Relaxed point defects in Y3Si6N11 (P4bm)

Each is one defect in a periodic cell, named by the atoms that it adds and removes. Nearby atoms may have rearranged, and its site needn't be the most stable one. Unless it was free, the lattice is the bulk crystal's, which may come from another functional.

One interstitial N atom (N45Si24Y12, charge -1), loosely relaxed in r2SCAN:
81
Lattice="0 0 9.7004 9.8998 0 0 0 9.8998 0" pbc="T T T"
Si 8.729 3.987 0.199
Si 1.129 6.219 0.205
Si 6.075 8.72 0.244
Si 3.748 1.172 0.252
N 9.608 5.39 0.306
N 4.898 9.878 0.393
N 2.2 0.777 0.906
N 4.169 2.721 0.895
N 9.747 2.876 0.949
N 7.136 4.055 0.883
N 2.63 5.628 0.863
N 5.648 7.154 0.868
N 0.93 7.794 0.888
N 7.616 9.1 0.911
N 8.867 1.644 0.986
Si 2.026 0.755 2.625
Si 4.129 2.858 2.613
Si 6.982 4.085 2.596
Si 2.827 5.681 2.58
Si 5.698 6.958 2.582
Si 0.809 7.846 2.6
Si 7.802 9.088 2.631
Si 9.056 1.949 2.652
N 9.11 8.077 3.149
N 5.693 3.122 3.222
N 3.103 4.119 3.199
N 6.711 5.679 3.154
N 4.122 6.681 3.161
N 1.811 9.085 3.243
N 0.726 1.676 3.281
N 8.035 0.702 3.369
N 3.413 1.479 3.4
N 8.334 3.358 3.417
N 1.473 6.43 3.378
N 6.428 8.318 3.397
Y 4.911 4.914 4.736
Y 1.749 3.068 4.811
Y 8.07 6.714 4.758
Y 3.137 8.049 4.816
Y 9.866 9.851 4.78
Y 6.729 1.796 4.877
Si 3.76 1.146 5.079
Si 8.703 3.744 5.077
Si 1.158 6.103 5.066
Si 6.108 8.673 5.078
N 9.883 4.923 5.204
N 4.944 9.868 5.231
N 2.21 0.775 5.744
N 4.179 2.696 5.725
N 7.159 4.175 5.735
N 2.722 5.738 5.718
N 5.671 7.125 5.725
N 0.752 7.655 5.719
N 7.67 9 5.738
N 9.132 2.218 5.754
Si 4.167 2.874 7.436
Si 2.886 5.741 7.435
Si 5.713 6.998 7.446
Si 0.789 7.826 7.431
Si 7.815 9.097 7.441
Si 2.059 0.773 7.455
Si 9.102 2.054 7.467
Si 7.01 4.157 7.453
N 8.046 0.788 7.97
N 5.736 3.149 8.024
N 3.182 4.168 7.986
N 6.721 5.729 8.044
N 9.123 8.135 8.042
N 1.836 9.081 8.005
N 0.766 1.742 8.052
N 4.151 6.734 8.05
N 1.504 6.448 8.216
N 6.426 8.39 8.246
N 3.43 1.511 8.258
N 8.399 3.448 8.259
Y 1.853 3.146 9.64
Y 4.933 4.913 9.577
Y 8.011 6.855 9.64
Y 0.009 9.849 9.589
Y 6.768 1.779 9.664
Y 3.155 8.096 9.671

One interstitial N atom (N45Si24Y12, charge -3), loosely relaxed in r2SCAN:
81
Lattice="0 0 9.7004 9.8998 0 0 0 9.8998 0" pbc="T T T"
Si 3.77 1.194 0.24
Si 8.696 3.788 0.238
Si 1.183 6.122 0.238
Si 6.106 8.708 0.237
N 9.885 4.96 0.377
N 4.934 9.897 0.377
N 2.217 0.822 0.847
N 9.08 2.239 0.845
N 0.809 7.674 0.846
N 7.657 9.089 0.842
N 4.162 2.759 0.869
N 7.13 4.175 0.868
N 2.747 5.724 0.867
N 5.719 7.141 0.866
N 9.875 0.005 2.157
Si 1.834 0.765 2.559
Si 9.134 1.839 2.555
Si 4.108 2.89 2.6
Si 7.003 4.119 2.599
Si 2.877 5.782 2.597
Si 5.775 7.014 2.597
Si 0.748 8.055 2.558
Si 8.059 9.151 2.552
N 5.685 3.167 3.185
N 3.149 4.203 3.182
N 6.729 5.698 3.182
N 4.194 6.738 3.177
N 7.872 0.825 3.27
N 0.807 2.011 3.279
N 9.073 7.89 3.274
N 1.992 9.088 3.273
N 3.362 1.533 3.357
N 8.359 3.375 3.356
N 1.523 6.53 3.355
N 6.521 8.369 3.355
Y 9.887 0.004 4.677
Y 4.939 4.951 4.688
Y 6.702 1.837 4.841
Y 1.827 3.193 4.847
Y 8.051 6.714 4.84
Y 3.179 8.064 4.839
Si 3.737 1.168 5.005
Si 8.724 3.751 5.003
Si 1.16 6.157 5.005
Si 6.145 8.735 5.001
N 4.94 0.001 5.18
N 9.892 4.954 5.183
N 2.21 0.802 5.738
N 9.092 2.225 5.739
N 4.193 2.713 5.712
N 7.177 4.206 5.71
N 2.706 5.702 5.711
N 5.685 7.19 5.709
N 0.793 7.684 5.738
N 7.67 9.104 5.739
Si 2.053 0.795 7.442
Si 9.099 2.068 7.442
Si 4.161 2.878 7.426
Si 7.013 4.175 7.424
Si 2.866 5.729 7.425
Si 5.717 7.026 7.423
Si 0.781 7.84 7.442
Si 7.825 9.113 7.443
N 8.076 0.798 8.02
N 0.784 1.818 8.018
N 5.736 3.162 8.019
N 3.148 4.155 8.018
N 6.729 5.749 8.017
N 4.144 6.74 8.019
N 9.095 8.09 8.017
N 1.804 9.11 8.02
N 3.446 1.508 8.238
N 8.383 3.46 8.236
N 1.496 6.447 8.236
N 6.43 8.397 8.235
Y 4.941 4.949 9.591
Y 9.887 0.005 9.667
Y 6.785 1.787 9.668
Y 1.776 3.113 9.664
Y 8.102 6.796 9.661
Y 3.099 8.116 9.664

One interstitial N atom (N45Si24Y12, charge +2, atomic moments summing to 0.7 μB), loosely relaxed in r2SCAN:
81
Lattice="0 0 9.7004 9.8998 0 0 0 9.8998 0" pbc="T T T"
Y 6.765 1.814 0.056
Si 8.762 3.811 0.148
Si 3.78 1.176 0.193
Si 1.201 6.149 0.221
Si 6.128 8.728 0.192
N 4.958 0.006 0.349
N 0.028 4.976 0.358
N 9.181 2.256 0.795
N 4.218 2.731 0.836
N 7.207 4.23 0.795
N 7.682 9.166 0.836
N 2.223 0.792 0.855
N 2.758 5.732 0.867
N 5.744 7.171 0.855
N 0.783 7.706 0.867
Si 9.141 2.191 2.505
Si 7.142 4.19 2.504
Si 2.065 0.746 2.569
Si 4.227 2.804 2.55
Si 2.919 5.746 2.586
Si 5.697 7.014 2.569
Si 0.796 7.867 2.586
Si 7.754 9.177 2.551
N 7.755 1.064 2.941
N 6.015 2.804 2.939
N 0.719 1.689 3.16
N 3.374 4.167 3.167
N 6.641 5.668 3.16
N 4.141 6.793 3.2
N 9.118 8.322 3.166
N 1.843 9.089 3.2
N 8.555 3.605 3.273
N 3.448 1.486 3.364
N 1.466 6.415 3.356
N 6.437 8.397 3.364
N 6.581 1.631 3.533
Y 0.039 0.024 4.79
Y 1.827 3.162 4.756
Y 4.976 4.988 4.791
Y 8.113 6.775 4.756
Y 3.122 8.071 4.839
Si 3.76 1.144 5.049
Si 8.689 3.738 5.023
Si 6.095 8.709 5.049
Si 1.15 6.098 5.063
N 9.877 4.924 5.261
N 4.839 9.788 5.368
N 2.177 0.859 5.695
N 9.094 2.191 5.692
N 4.242 2.682 5.708
N 7.142 4.142 5.692
N 2.721 5.697 5.699
N 5.809 7.126 5.695
N 0.749 7.669 5.699
N 7.633 9.191 5.708
Y 6.584 1.634 5.947
Si 2.067 0.798 7.415
Si 9.146 2.096 7.416
Si 4.165 2.89 7.432
Si 7.048 4.194 7.417
Si 2.889 5.746 7.419
Si 5.749 7.015 7.415
Si 0.798 7.837 7.42
Si 7.841 9.114 7.432
N 8.007 0.855 7.938
N 5.806 3.056 7.938
N 0.78 1.768 8.029
N 3.207 4.179 8.016
N 6.721 5.729 8.029
N 4.167 6.764 7.981
N 9.131 8.157 8.016
N 1.816 9.115 7.981
N 3.444 1.514 8.212
N 8.447 3.495 8.171
N 1.519 6.467 8.225
N 6.465 8.392 8.212
Y 0.039 0.002 9.58
Y 1.812 3.159 9.619
Y 4.953 4.988 9.58
Y 8.111 6.761 9.619
Y 3.155 8.103 9.615

One interstitial N atom (N45Si24Y12, charge -2, atomic moments summing to 0.8 μB), loosely relaxed in r2SCAN:
81
Lattice="0 0 9.7004 9.8998 0 0 0 9.8998 0" pbc="T T T"
Si 3.776 1.193 0.227
Si 8.697 3.783 0.233
Si 1.182 6.124 0.232
Si 6.103 8.712 0.227
N 4.938 0.001 0.366
N 9.888 4.955 0.379
N 9.058 2.223 0.849
N 0.824 7.683 0.85
N 2.231 0.804 0.86
N 4.172 2.754 0.869
N 7.134 4.183 0.865
N 2.745 5.721 0.864
N 5.71 7.15 0.868
N 7.647 9.104 0.858
N 9.883 0.004 2.204
Si 1.984 0.754 2.582
Si 9.074 1.881 2.561
Si 4.124 2.903 2.594
Si 7.011 4.139 2.593
Si 2.869 5.765 2.593
Si 5.757 7.002 2.593
Si 0.805 8.02 2.562
Si 7.898 9.155 2.58
N 0.8 1.916 3.208
N 5.689 3.201 3.192
N 3.119 4.182 3.175
N 6.759 5.721 3.176
N 4.19 6.705 3.19
N 9.079 7.986 3.207
N 7.832 0.841 3.263
N 2.042 9.066 3.26
N 3.406 1.534 3.372
N 8.372 3.389 3.356
N 1.508 6.515 3.356
N 6.475 8.371 3.371
Y 9.889 0.003 4.653
Y 4.939 4.953 4.703
Y 1.811 3.174 4.822
Y 8.068 6.731 4.82
Y 6.683 1.858 4.865
Y 3.195 8.049 4.864
Si 3.743 1.171 5.037
Si 8.721 3.757 5.016
Si 1.16 6.149 5.016
Si 6.137 8.734 5.035
N 4.94 0.003 5.217
N 9.891 4.953 5.181
N 2.199 0.818 5.732
N 9.103 2.225 5.728
N 4.183 2.725 5.713
N 7.177 4.212 5.711
N 2.704 5.696 5.712
N 5.694 7.18 5.713
N 0.778 7.681 5.728
N 7.681 9.085 5.732
Si 2.046 0.799 7.441
Si 9.102 2.065 7.438
Si 4.157 2.885 7.43
Si 7.015 4.177 7.428
Si 2.865 5.729 7.428
Si 5.722 7.02 7.429
Si 0.777 7.84 7.438
Si 7.832 9.106 7.441
N 8.078 0.794 8.007
N 0.781 1.817 8.032
N 5.735 3.163 8.01
N 3.146 4.157 8.025
N 6.733 5.748 8.026
N 4.144 6.742 8.011
N 9.099 8.089 8.031
N 1.802 9.112 8.009
N 3.442 1.51 8.233
N 8.384 3.455 8.233
N 1.495 6.45 8.232
N 6.436 8.395 8.233
Y 6.774 1.793 9.648
Y 4.94 4.953 9.585
Y 3.106 8.112 9.649
Y 9.889 0.003 9.651
Y 1.787 3.125 9.668
Y 8.093 6.781 9.668

One interstitial Y atom (N44Si24Y13, charge +3), loosely relaxed in r2SCAN:
81
Lattice="0 0 9.7004 9.8998 0 0 0 9.8998 0" pbc="T T T"
Y 1.748 3.18 0.024
Y 8.152 6.671 0.031
Y 3.116 8.047 0.039
N 5.07 0.096 0.24
Si 8.713 3.738 0.174
Si 3.766 1.215 0.257
Si 1.183 6.106 0.278
Si 6.189 8.691 0.258
N 0.005 4.922 0.39
N 2.265 0.735 0.905
N 9.168 2.23 0.904
N 4.193 2.73 0.924
N 7.208 4.198 0.903
N 2.737 5.698 0.931
N 5.718 7.189 0.909
N 0.763 7.657 0.931
N 7.701 9.128 0.928
Y 6.725 1.741 1.072
Si 2.127 0.756 2.629
Si 9.231 2.128 2.624
Si 4.18 2.895 2.638
Si 7.101 4.255 2.624
Si 2.897 5.726 2.646
Si 5.731 7.052 2.633
Si 0.796 7.82 2.646
Si 7.868 9.105 2.643
N 8.076 0.867 3.074
N 5.843 3.096 3.069
N 0.87 1.79 3.221
N 6.762 5.794 3.225
N 4.17 6.748 3.221
N 1.815 9.096 3.219
N 3.213 4.158 3.259
N 9.128 8.135 3.261
N 3.561 1.436 3.392
N 8.469 3.494 3.416
N 1.517 6.442 3.448
N 6.407 8.489 3.395
Y 6.858 1.885 4.735
Y 4.969 5.003 4.782
Y 3.141 8.073 4.838
Y 0.076 9.894 4.784
Y 1.801 3.18 4.881
Y 8.153 6.724 4.887
Si 3.792 1.206 5.098
Si 8.763 3.788 5.136
Si 1.206 6.131 5.142
Si 6.178 8.72 5.101
N 0.037 4.955 5.323
N 5.084 0.113 5.451
N 2.255 0.757 5.746
N 9.147 2.199 5.725
N 4.124 2.781 5.739
N 7.176 4.177 5.724
N 5.736 7.181 5.749
N 7.752 9.058 5.743
N 2.775 5.751 5.779
N 0.817 7.697 5.779
Si 4.105 3.008 7.445
Si 7.982 9.029 7.449
Si 2.054 0.778 7.463
Si 9.098 2.053 7.461
Si 7.029 4.123 7.459
Si 2.911 5.781 7.498
Si 5.754 6.98 7.466
Si 0.851 7.834 7.498
Y 5.661 0.683 7.689
N 8.033 0.766 7.992
N 5.744 3.05 7.981
N 0.779 1.761 8.072
N 3.144 4.208 8.118
N 6.732 5.701 8.073
N 4.19 6.775 8.089
N 9.178 8.06 8.118
N 1.843 9.116 8.087
N 3.486 1.515 8.221
N 8.461 3.486 8.182
N 6.489 8.411 8.223
N 1.549 6.474 8.307
Y 4.971 4.945 9.645
Y 0.016 9.894 9.642

One interstitial Y atom (N44Si24Y13, charge +2, atomic moments summing to 0.7 μB), loosely relaxed in r2SCAN:
81
Lattice="0 0 9.7004 9.8998 0 0 0 9.8998 0" pbc="T T T"
Y 1.749 3.159 0.044
Y 8.133 6.675 0.046
Y 3.133 8.059 0.007
Si 8.73 3.756 0.174
N 5.113 0.138 0.289
Si 3.787 1.211 0.251
Si 1.194 6.119 0.275
Si 6.186 8.713 0.251
N 0.015 4.94 0.376
N 2.285 0.715 0.907
Y 6.744 1.771 0.941
N 9.195 2.255 0.905
N 4.153 2.748 0.918
N 7.229 4.222 0.905
N 2.746 5.712 0.934
N 5.689 7.211 0.907
N 0.787 7.67 0.934
N 7.722 9.077 0.918
Si 2.131 0.76 2.629
Si 9.228 2.125 2.623
Si 4.168 2.909 2.631
Si 7.099 4.254 2.623
Si 5.734 7.056 2.629
Si 7.883 9.094 2.631
Si 2.903 5.733 2.65
Si 0.807 7.828 2.65
N 8.115 0.842 3.045
N 5.817 3.139 3.044
N 0.874 1.801 3.217
N 6.775 5.8 3.216
N 4.179 6.746 3.234
N 1.819 9.104 3.234
N 3.197 4.165 3.268
N 9.138 8.123 3.267
N 3.546 1.461 3.399
N 8.46 3.486 3.422
N 1.519 6.444 3.443
N 6.434 8.472 3.399
Y 6.842 1.868 4.708
Y 0.058 0.012 4.776
Y 4.986 4.985 4.777
Y 1.802 3.17 4.896
Y 8.144 6.727 4.896
Y 3.146 8.073 4.857
Si 3.774 1.185 5.094
Si 8.75 3.776 5.146
Si 1.202 6.128 5.133
Si 6.159 8.699 5.094
N 0.028 4.952 5.312
N 4.955 9.88 5.398
N 9.16 2.197 5.742
N 7.172 4.187 5.741
N 2.222 0.794 5.75
N 4.186 2.73 5.777
N 2.767 5.738 5.774
N 5.768 7.147 5.75
N 0.812 7.692 5.774
N 7.704 9.111 5.776
Y 5.72 0.745 7.522
Si 2.049 0.796 7.47
Si 9.093 2.036 7.477
Si 4.098 3 7.483
Si 7.01 4.12 7.477
Si 2.903 5.766 7.491
Si 5.77 6.975 7.47
Si 0.84 7.828 7.491
Si 7.975 9.023 7.482
N 8.113 0.724 8.095
N 0.788 1.784 8.085
N 5.699 3.138 8.095
N 3.088 4.19 8.103
N 6.758 5.714 8.086
N 4.197 6.746 8.069
N 9.164 8.014 8.103
N 1.82 9.123 8.069
N 3.496 1.492 8.223
N 8.436 3.462 8.2
N 6.465 8.422 8.222
N 1.564 6.489 8.309
Y 4.963 4.941 9.637
Y 0.015 9.888 9.637

One interstitial Si atom (N44Si25Y12, charge +4), loosely relaxed in r2SCAN:
81
Lattice="0 0 9.7004 9.8998 0 0 0 9.8998 0" pbc="T T T"
Si 8.748 3.788 0.218
Si 3.831 1.237 0.349
Si 1.171 6.109 0.281
Si 6.197 8.771 0.346
N 0.002 4.946 0.486
N 9.119 2.182 0.786
N 3.979 2.878 0.83
N 7.142 4.157 0.786
N 7.837 8.92 0.829
N 2.286 0.674 0.86
N 2.747 5.73 0.895
N 5.637 7.226 0.859
N 0.794 7.687 0.895
N 5.315 0.356 1.055
Si 8.995 2.005 2.507
Si 4.031 2.967 2.528
Si 6.966 4.035 2.508
Si 7.927 8.97 2.527
Si 1.991 0.719 2.566
Si 2.898 5.785 2.614
Si 5.68 6.929 2.565
Si 0.847 7.838 2.615
Si 5.963 1.004 2.824
N 7.705 0.772 2.912
N 5.733 2.745 2.912
N 0.606 1.578 3.159
N 6.541 5.546 3.161
N 4.135 6.807 3.219
N 1.869 9.073 3.221
N 3.282 1.615 3.321
N 8.375 3.414 3.265
N 3.238 4.243 3.274
N 6.577 8.219 3.322
N 9.204 8.177 3.273
N 1.502 6.441 3.398
N 5.293 0.333 4.442
Y 1.745 3.145 4.781
Y 4.884 5.011 4.847
Y 8.107 6.679 4.78
Y 0.078 9.822 4.848
Si 3.827 1.227 4.913
Si 8.686 3.725 4.943
Y 3.09 8.031 4.868
Si 6.187 8.766 4.912
N 9.868 4.9 5.121
Si 1.143 6.08 5.064
N 2.483 0.546 5.73
N 9.166 2.223 5.674
N 4.244 2.668 5.737
N 7.185 4.205 5.675
N 2.68 5.659 5.743
N 5.505 7.423 5.728
N 0.716 7.616 5.743
N 7.629 9.185 5.735
Y 6.738 1.774 5.876
Si 9.267 2.139 7.399
Si 7.101 4.304 7.399
Si 5.637 7.168 7.45
Si 2.23 0.675 7.452
Si 4.209 2.845 7.46
Si 2.842 5.689 7.457
Si 0.749 7.78 7.456
Si 7.807 9.148 7.458
N 8.104 0.894 7.88
N 0.942 1.766 7.928
N 5.857 3.141 7.879
N 6.725 5.878 7.927
N 3.204 4.111 8.029
N 4.107 6.725 8.037
N 9.07 8.142 8.028
N 1.785 9.044 8.037
N 8.501 3.538 8.181
N 3.678 1.343 8.284
N 1.454 6.393 8.269
N 6.306 8.615 8.282
Y 6.857 1.895 9.521
Y 1.781 3.18 9.621
Y 4.921 5.009 9.555
Y 8.138 6.717 9.62
Y 0.07 9.86 9.554
Y 3.088 8.03 9.673

One interstitial Si atom (N44Si25Y12, charge +3, atomic moments summing to 0.6 μB), loosely relaxed in r2SCAN:
81
Lattice="0 0 9.7004 9.8998 0 0 0 9.8998 0" pbc="T T T"
Si 3.769 1.165 0.208
Si 8.722 3.761 0.232
Si 1.168 6.107 0.23
Si 6.127 8.708 0.209
N 9.892 4.932 0.429
N 4.94 9.878 0.405
N 2.196 0.802 0.843
N 9.09 2.168 0.839
N 4.148 2.755 0.816
N 7.128 4.127 0.839
N 5.764 7.134 0.844
N 7.716 9.087 0.817
N 2.736 5.714 0.863
N 0.776 7.674 0.863
Si 4.103 2.908 2.516
Si 7.869 9.043 2.516
Si 2.015 0.757 2.554
Si 9.058 2.061 2.563
Si 7.022 4.097 2.563
Si 2.894 5.761 2.575
Si 5.718 6.954 2.555
Si 0.822 7.832 2.574
N 7.844 0.818 3.108
N 5.778 2.883 3.109
Si 6.094 1.133 3.156
N 0.683 1.663 3.198
N 3.233 4.199 3.19
N 6.624 5.621 3.198
N 4.148 6.78 3.156
N 9.161 8.173 3.189
N 1.842 9.086 3.157
N 3.37 1.556 3.326
N 8.445 3.484 3.295
N 6.518 8.308 3.327
N 1.506 6.445 3.387
N 5.342 0.381 4.727
Y 1.771 3.169 4.759
Y 4.912 4.972 4.785
Y 8.131 6.711 4.76
Y 3.094 8.032 4.792
Y 0.032 9.851 4.784
Si 3.815 1.25 4.971
Si 8.69 3.729 5
Si 6.212 8.754 4.972
Si 1.154 6.093 5.071
N 9.877 4.915 5.184
N 2.413 0.588 5.696
N 9.131 2.211 5.712
N 4.156 2.749 5.727
N 7.172 4.169 5.712
N 2.711 5.687 5.72
N 5.55 7.352 5.697
N 0.748 7.65 5.72
N 7.71 9.095 5.727
Y 6.729 1.768 6.048
Si 2.158 0.708 7.414
Si 9.212 2.111 7.434
Si 4.155 2.895 7.445
Si 7.073 4.25 7.434
Si 2.867 5.732 7.445
Si 5.67 7.097 7.414
Si 0.792 7.806 7.445
Si 7.855 9.094 7.446
N 8.045 0.857 7.908
N 5.819 3.082 7.908
N 0.865 1.746 7.961
N 3.207 4.171 8.048
N 6.707 5.804 7.961
N 4.129 6.758 8.032
N 9.131 8.146 8.048
N 1.819 9.067 8.032
N 3.519 1.462 8.201
N 8.454 3.493 8.21
N 1.462 6.401 8.228
N 6.422 8.458 8.201
Y 1.807 3.162 9.615
Y 4.941 4.996 9.571
Y 8.123 6.746 9.615
Y 0.056 9.88 9.571
Y 6.754 1.792 9.672
Y 3.141 8.078 9.689

N in place of one Y atom (N45Si24Y11, charge -2), loosely relaxed in r2SCAN:
80
Lattice="0 0 9.7004 9.8998 0 0 0 9.8998 0" pbc="T T T"
Y 1.755 3.091 0.034
Y 8.042 6.703 0.034
Y 3.129 8.076 0.051
Si 8.651 3.699 0.199
Si 1.143 6.091 0.248
Si 3.837 1.157 0.265
Si 6.11 8.785 0.266
N 9.879 4.923 0.419
N 4.712 9.659 0.578
N 2.18 0.829 0.882
N 9.324 2.269 0.883
N 4.061 2.763 0.901
N 7.221 4.376 0.882
N 2.721 5.71 0.901
N 5.78 7.127 0.884
N 0.76 7.667 0.902
N 7.715 9.008 0.903
Si 2.057 0.803 2.594
Si 9.136 2.063 2.568
Si 4.148 2.9 2.599
Si 7.016 4.186 2.567
Si 2.886 5.734 2.614
Si 5.754 7.005 2.595
Si 0.786 7.834 2.614
Si 7.851 9.096 2.601
N 8.146 0.772 3.184
N 0.789 1.786 3.243
N 5.723 3.198 3.181
N 3.15 4.172 3.235
N 6.738 5.737 3.243
N 4.172 6.742 3.188
N 9.123 8.097 3.234
N 1.796 9.12 3.187
N 3.437 1.516 3.406
N 8.377 3.425 3.372
N 1.53 6.478 3.424
N 6.468 8.385 3.407
Y 0.001 0.004 4.751
Y 6.773 1.823 4.779
Y 1.807 3.129 4.828
Y 4.958 4.948 4.753
Y 8.079 6.757 4.83
Y 3.139 8.09 4.813
Si 8.733 3.782 5.044
Si 3.773 1.166 5.081
Si 1.187 6.134 5.105
Si 6.12 8.72 5.082
N 0.009 4.956 5.197
N 4.923 9.869 5.213
N 9.158 2.237 5.702
N 4.198 2.707 5.734
N 7.19 4.208 5.702
N 7.66 9.148 5.735
N 2.227 0.767 5.753
N 2.736 5.723 5.759
N 5.718 7.175 5.753
N 0.774 7.682 5.76
Si 9.101 2.142 7.432
Si 7.093 4.15 7.431
Si 2.081 0.745 7.478
Si 4.266 2.785 7.463
Si 2.911 5.725 7.482
Si 5.696 7.028 7.478
Si 0.777 7.859 7.482
Si 7.736 9.214 7.465
N 7.819 1.016 7.933
N 5.968 2.866 7.927
N 0.743 1.704 8.023
N 3.35 4.151 8.032
N 6.656 5.692 8.024
N 9.103 8.299 8.032
N 8.566 3.616 8.138
N 4.13 6.781 8.077
N 1.832 9.078 8.077
N 1.459 6.407 8.237
N 3.476 1.459 8.259
N 6.411 8.423 8.261
N 6.678 1.723 8.746
Y 9.845 0.043 9.647
Y 4.993 4.894 9.645

N in place of one Y atom (N45Si24Y11, charge -4), loosely relaxed in r2SCAN:
80
Lattice="0 0 9.7004 9.8998 0 0 0 9.8998 0" pbc="T T T"
Y 1.723 3.034 0.068
Si 1.213 6.089 0.249
Si 3.834 1.199 0.286
Si 8.693 3.799 0.275
N 9.859 4.997 0.326
Si 6.089 8.665 0.277
N 4.895 9.819 0.4
N 2.308 0.773 0.919
N 9.232 2.326 0.917
N 7.142 4.132 0.937
N 2.729 5.626 0.929
N 5.786 7.094 0.927
N 0.805 7.6 0.912
N 7.593 9.154 0.91
N 4.174 2.753 0.955
Si 2.082 0.77 2.598
Si 9.15 2.052 2.591
Si 7.014 4.115 2.648
Si 2.9 5.694 2.637
Si 5.779 6.96 2.63
Si 0.795 7.822 2.588
Si 7.853 9.124 2.585
Si 4.18 2.876 2.668
N 8.156 0.777 3.228
N 0.822 1.779 3.227
N 4.193 6.694 3.223
N 9.119 8.081 3.184
N 1.814 9.09 3.196
N 5.735 3.153 3.296
N 3.152 4.135 3.286
N 6.772 5.697 3.268
N 3.464 1.481 3.434
N 8.433 3.444 3.406
N 1.531 6.445 3.417
N 6.473 8.362 3.399
Y 0.023 9.87 4.735
Y 4.984 4.909 4.794
Y 3.138 8.089 4.842
Y 1.784 3.062 4.94
Y 8.148 6.785 4.898
Si 3.802 1.153 5.11
Y 6.842 1.69 5.073
Si 8.733 3.781 5.077
Si 1.217 6.117 5.102
Si 6.139 8.674 5.074
N 4.927 9.817 5.238
N 0.015 4.962 5.269
N 2.247 0.755 5.735
N 9.213 2.251 5.712
N 0.84 7.686 5.708
N 7.721 9.056 5.653
N 4.179 2.701 5.804
N 7.195 4.142 5.783
N 2.766 5.742 5.78
N 5.773 7.133 5.777
N 7 1.059 7.344
Si 9.283 2.146 7.435
Si 0.764 7.869 7.447
Si 7.829 9.116 7.399
Si 2.081 0.832 7.475
Si 4.15 2.923 7.525
Si 7.014 4.161 7.502
Si 2.916 5.76 7.509
Si 5.782 6.993 7.509
N 9.026 7.92 7.807
N 8.424 0.735 7.918
N 0.991 2.088 7.859
N 1.785 9.144 7.943
N 5.67 3.316 8.131
N 3.122 4.184 8.099
N 6.807 5.741 8.088
N 4.194 6.765 8.088
N 3.5 1.497 8.287
N 8.385 3.396 8.273
N 1.542 6.512 8.272
N 6.5 8.365 8.297
Y 6.937 1.628 9.455
Y 4.973 4.95 9.649
Y 8.231 6.937 9.632
Y 2.919 8.292 9.642

N in place of one Y atom (N45Si24Y11, charge -6), loosely relaxed in r2SCAN:
80
Lattice="0 0 9.7004 9.8998 0 0 0 9.8998 0" pbc="T T T"
Si 4.613 1.43 0.025
Y 3.231 8.172 0.037
Si 6.382 9.557 0.028
Si 7.632 2.68 0.052
Y 1.52 3.121 0.142
Y 8.077 6.475 0.14
Si 1.221 6.172 0.293
N 0.069 5.02 0.487
N 4.739 9.688 0.558
N 1.853 0.853 0.903
N 9.02 2.028 0.867
N 4.033 2.813 0.908
N 6.976 4.067 0.866
N 2.823 5.853 0.94
N 5.798 6.812 0.9
N 0.907 7.774 0.941
N 7.765 8.978 0.909
Si 1.952 0.824 2.549
Si 5.774 6.904 2.547
Si 9.044 1.982 2.557
Si 4.087 2.905 2.596
Si 6.932 4.091 2.556
Si 2.938 5.786 2.632
Si 0.838 7.888 2.632
Si 7.858 9.034 2.597
N 3.112 4.198 3.227
N 9.151 8.061 3.23
N 8.086 0.703 3.265
N 0.7 1.818 3.262
N 5.655 3.134 3.265
N 6.771 5.651 3.253
N 4.221 6.735 3.285
N 1.786 9.17 3.288
N 3.346 1.537 3.385
N 8.317 3.366 3.352
N 1.588 6.537 3.448
N 6.49 8.295 3.386
Y 6.79 1.838 4.781
Y 1.766 3.102 4.85
Y 4.948 4.945 4.814
Y 8.049 6.715 4.85
Y 3.155 8.102 4.85
Y 9.894 9.897 4.82
Si 3.769 1.2 5.042
Si 8.747 3.796 4.983
Si 6.15 8.715 5.044
N 5.055 0.103 5.123
N 0.028 4.978 5.127
Si 1.214 6.161 5.1
N 9.207 2.295 5.665
N 4.043 2.782 5.679
N 7.245 4.258 5.664
N 7.733 8.991 5.679
N 2.29 0.707 5.774
N 2.752 5.768 5.779
N 5.66 7.235 5.776
N 0.824 7.7 5.78
Si 9.233 2.084 7.385
Si 4.059 3.027 7.399
Si 7.038 4.28 7.385
Si 7.978 9.006 7.399
Si 2.186 0.846 7.53
Si 2.901 5.76 7.512
Si 5.799 7.132 7.531
Si 0.814 7.849 7.513
N 8.623 0.583 7.76
N 5.538 3.666 7.761
N 0.96 2.006 7.924
N 6.953 5.904 7.931
N 2.959 4.164 8.072
N 4.225 6.74 8.061
N 9.116 7.905 8.07
N 1.792 9.173 8.064
N 3.699 1.502 8.175
N 8.21 3.257 8.164
N 6.454 8.645 8.178
N 1.582 6.529 8.29
N 6.395 1.444 9.556
Y 4.904 4.953 9.639
Y 0.006 9.853 9.642
